Relaxed surfaces of Zr3HfC4 (Cmmm)

Miller indices refer to the conventional cell with roughly a = 6.6 Å, b = 9.4 Å, c = 3.3 Å. A slab's termination, or an adsorbate's site, needn't be the most stable one. Unless it was free, the lattice is the bulk crystal's, which may come from another functional.

A (201) slab (20 C, 5 Hf and 15 Zr atoms), relaxed in r2SCAN:
40
Lattice="6.6378 0 0 -0.0006 6.6378 0 0 0 24.4108" pbc="T T F"
C 3.329 3.33 7.548
C 6.626 3.33 7.527
C 3.329 6.627 7.527
C 6.626 6.627 7.536
Zr 1.661 1.661 7.595
Zr 4.977 1.661 7.585
Zr 1.66 4.977 7.585
Hf 4.976 4.977 7.624
C 4.97 1.668 9.838
C 1.667 4.97 9.838
C 4.969 4.97 9.838
Zr 0.001 0.001 9.877
Zr 3.318 0.001 9.874
C 1.668 1.668 9.85
Zr 0.001 3.318 9.874
Hf 3.317 3.318 9.874
C 0.009 0.009 12.219
C 3.309 0.009 12.205
Hf 1.659 1.659 12.205
Zr 4.978 1.659 12.205
C 0.009 3.309 12.205
C 3.309 3.31 12.192
Zr 1.659 4.978 12.205
Zr 4.978 4.978 12.205
Hf 0.001 0.001 14.537
Zr 3.318 0.001 14.537
Zr 0.001 3.318 14.537
Zr 3.317 3.318 14.534
C 1.651 1.651 14.561
C 4.987 1.651 14.573
C 1.651 4.987 14.573
C 4.986 4.987 14.572
Zr 1.658 1.658 16.815
Zr 4.98 1.658 16.826
Zr 1.658 4.98 16.826
Hf 4.98 4.98 16.787
C 3.33 3.33 16.875
C 6.627 3.33 16.884
C 3.329 6.627 16.884
C 6.627 6.627 16.863

A (010) slab (12 C, 3 Hf and 9 Zr atoms), relaxed in r2SCAN with the first 8 atoms held:
24
Lattice="3.3187 0 0 0 6.6375 0 0 0 26.7468" pbc="T T F"
C 0 0 12.218
Zr 1.659 1.659 12.206
C 0 3.319 12.194
Zr 1.659 4.978 12.206
Hf 0 0 14.553
C 1.659 1.642 14.553
Zr 0 3.319 14.553
C 1.659 4.995 14.553
C 0 0 7.535
C 0 3.319 7.548
Zr 1.659 1.663 7.6
Zr 1.659 4.975 7.6
C 1.659 1.676 9.842
C 1.659 4.961 9.842
Zr 0 0 9.883
Hf 0 3.319 9.881
C 0 0 16.912
Zr 1.659 1.657 16.876
C 0 3.319 16.922
Zr 1.659 4.981 16.876
Hf 0 3.319 19.138
Zr 0 0 19.168
C 1.659 1.681 19.232
C 1.659 4.956 19.232
